Relaxed surfaces of VW4Mo4 (Fmmm)

Miller indices refer to the conventional cell with roughly a = 4.5 Å, b = 9.5 Å, c = 13.4 Å. A slab's termination, or an adsorbate's site, needn't be the most stable one. Unless it was free, the lattice is the bulk crystal's, which may come from another functional.

A (001) slab (8 Mo, 2 V and 8 W atoms), relaxed in r2SCAN:
18
Lattice="4.4424 0 0 2.2212 4.7109 0 0 0 25.8248" pbc="T T F"
W 0 0 7.463
Mo 2.221 1.551 7.452
Mo 4.442 3.16 7.452
V 2.221 0 9.566
W 4.442 1.567 9.578
W 2.221 3.144 9.578
W 0 0 11.802
Mo 2.221 1.567 11.789
Mo 4.442 3.144 11.789
W 2.221 0 14.023
Mo 4.442 1.567 14.035
Mo 2.221 3.144 14.035
W 2.221 1.567 16.247
W 4.442 3.144 16.247
V 0 0 16.258
W 2.221 0 18.362
Mo 4.442 1.551 18.373
Mo 2.221 3.16 18.373

A (100) slab (20 Mo, 5 V and 20 W atoms), relaxed in r2SCAN:
45
Lattice="8.1562 0 0 2.7142 7.6913 0 0 0 23.6249" pbc="T T F"
Mo 5.462 0.012 7.424
Mo 9.042 2.545 7.424
Mo 1.829 5.146 7.424
Mo 5.409 7.679 7.424
V 0 0 7.481
W 3.624 2.564 7.467
W 6.332 2.578 7.458
W 4.538 5.113 7.458
W 7.246 5.127 7.467
W 1.805 1.277 9.582
Mo 4.535 1.289 9.579
W 7.248 1.283 9.6
Mo 2.725 3.847 9.579
V 5.435 3.846 9.592
Mo 8.145 3.844 9.579
W 3.622 6.408 9.6
Mo 6.335 6.402 9.579
W 9.065 6.414 9.582
V 0 0 11.812
Mo 5.446 0.005 11.812
W 3.623 2.564 11.812
W 6.337 2.571 11.812
Mo 9.053 2.557 11.812
Mo 1.817 5.134 11.812
W 4.534 5.12 11.812
W 7.247 5.128 11.812
Mo 5.424 7.687 11.812
W 1.805 1.277 14.042
Mo 4.535 1.289 14.046
W 7.248 1.283 14.025
Mo 2.725 3.847 14.046
V 5.435 3.846 14.033
Mo 8.145 3.844 14.046
W 3.622 6.408 14.025
Mo 6.335 6.402 14.046
W 9.065 6.414 14.042
V 0 0 16.143
Mo 5.462 0.012 16.201
Mo 9.042 2.545 16.201
W 3.624 2.564 16.158
W 6.332 2.578 16.166
Mo 1.829 5.146 16.201
W 4.538 5.113 16.166
W 7.246 5.127 16.158
Mo 5.409 7.679 16.201

A (133) slab (20 Mo, 5 V and 20 W atoms), relaxed in r2SCAN:
45
Lattice="8.1562 0 0 2.721 7.6937 0 0 0 23.639" pbc="T T F"
Mo 5.462 3.836 7.44
Mo 2.712 3.855 7.428
Mo 3.626 6.422 7.432
W 1.82 1.301 7.465
Mo 4.553 1.255 7.451
W 7.254 1.276 7.463
V 8.166 3.837 7.496
W 6.355 6.396 7.467
W 9.055 6.41 7.476
Mo 8.147 0 9.585
W 3.64 2.561 9.586
W 6.343 2.558 9.604
Mo 9.062 2.567 9.59
W 1.815 5.13 9.588
Mo 4.544 5.121 9.59
W 7.255 5.13 9.608
Mo 5.456 7.688 9.598
V 8.163 7.692 9.589
Mo 1.826 1.272 11.824
W 4.54 1.281 11.813
W 7.249 1.283 11.821
Mo 2.736 3.84 11.816
V 5.442 3.844 11.82
Mo 8.148 3.849 11.823
W 3.635 6.406 11.818
W 6.344 6.408 11.826
Mo 9.058 6.416 11.815
Mo 5.428 0.001 14.041
W 3.629 2.559 14.031
Mo 6.34 2.568 14.049
Mo 1.822 5.122 14.049
W 4.541 5.131 14.035
W 0.913 2.558 14.051
W 7.244 5.128 14.053
Mo 2.737 7.689 14.054
V 5.442 7.691 14.05
V 2.718 3.852 16.143
W 1.829 1.279 16.163
W 4.529 1.292 16.172
Mo 7.258 1.267 16.207
Mo 8.172 3.834 16.212
Mo 5.422 3.853 16.199
W 3.629 6.413 16.176
Mo 6.331 6.434 16.188
W 9.064 6.388 16.174

A (111) slab (12 Mo, 3 V and 12 W atoms), relaxed in r2SCAN with the first 9 atoms held:
27
Lattice="5.2083 0 0 0.9473 6.9546 0 0 0 25.0063" pbc="T T F"
V 0 0 11.22
Mo 3.79 2.305 11.217
Mo 2.366 4.65 11.223
Mo 1.418 1.918 12.497
W 5.208 4.255 12.504
W 3.793 6.567 12.505
W 4.261 1.539 13.783
Mo 2.843 3.876 13.789
W 1.415 6.181 13.782
Mo 0.506 3.408 7.532
Mo 4.292 5.76 7.534
V 1.935 1.108 7.593
W 4.743 0.743 8.671
Mo 3.327 3.061 8.656
W 1.917 5.393 8.652
W 2.355 0.4 9.941
W 0.935 2.714 9.93
Mo 4.729 5.046 9.926
Mo 1.909 1.135 15.07
Mo 0.479 3.47 15.083
V 4.272 5.766 15.088
W 3.292 3.118 16.349
W 1.886 5.434 16.343
Mo 4.717 0.786 16.359
W 2.349 0.443 17.448
W 4.671 5.104 17.438
Mo 0.897 2.785 17.485

A (011) slab (12 Mo, 3 V and 12 W atoms), relaxed in r2SCAN with the first 9 atoms held:
27
Lattice="4.4424 0 0 0 8.1562 0 0 0 25.0063" pbc="T T F"
Mo 2.221 2.729 11.216
V 2.221 5.435 11.222
Mo 2.221 8.141 11.228
Mo 0 0.895 12.514
W 0 3.628 12.5
W 0 6.339 12.499
W 2.221 1.807 13.789
Mo 2.221 4.541 13.776
W 2.221 7.253 13.791
Mo 0 8.119 7.516
V 0 2.622 7.612
Mo 0 5.35 7.555
W 2.221 0.873 8.643
W 2.221 3.594 8.673
Mo 2.221 6.298 8.673
Mo 0 1.828 9.932
W 0 4.548 9.948
W 0 7.259 9.927
Mo 0 2.688 15.08
Mo 0 5.435 15.074
V 0 8.126 15.09
W 2.221 0.929 16.336
Mo 2.221 3.658 16.372
W 2.221 6.384 16.351
W 0 1.89 17.458
W 0 4.612 17.456
Mo 0 7.351 17.455

A (131) slab (20 Mo, 5 V and 20 W atoms), relaxed in r2SCAN:
45
Lattice="7.0188 0 0 -2.1088 7.8835 0 0 0 26.5003" pbc="T T F"
Mo 3.427 1.919 7.549
Mo 2.008 7.123 7.531
W 2.712 4.57 7.575
W 1.378 0.415 8.329
W 0.668 3.038 8.309
V -0.021 5.683 8.32
Mo 5.633 1.483 9.002
Mo 4.936 4.119 9.013
W 4.227 6.737 9.007
Mo 2.8 2.61 9.882
Mo 2.097 5.247 9.898
W 1.399 7.869 9.885
V 0.703 1.106 10.711
W -0.005 3.732 10.73
W -0.709 6.369 10.728
W 4.92 2.239 11.56
Mo 4.221 4.87 11.566
Mo 3.521 7.504 11.563
Mo 2.791 0.746 12.419
W 2.095 3.375 12.424
Mo 1.381 5.999 12.43
W 0.002 1.877 13.245
V -0.703 4.505 13.25
W -1.408 7.132 13.255
Mo 4.93 0.38 14.082
Mo 4.232 3.011 14.071
W 3.518 5.635 14.076
Mo 2.092 1.505 14.938
Mo 1.391 4.14 14.934
W 0.693 6.771 14.94
V 0 0.02 15.79
W -0.697 2.64 15.772
W -1.401 5.278 15.77
W 4.214 1.141 16.615
Mo 3.516 3.763 16.603
Mo 2.813 6.399 16.619
W 1.385 2.272 17.494
Mo 0.677 4.89 17.487
Mo -0.02 7.526 17.499
W 6.344 0.711 18.172
V 5.634 3.326 18.181
W 4.945 5.971 18.192
W 2.901 4.439 18.925
Mo 3.605 1.886 18.969
Mo 2.186 7.09 18.952
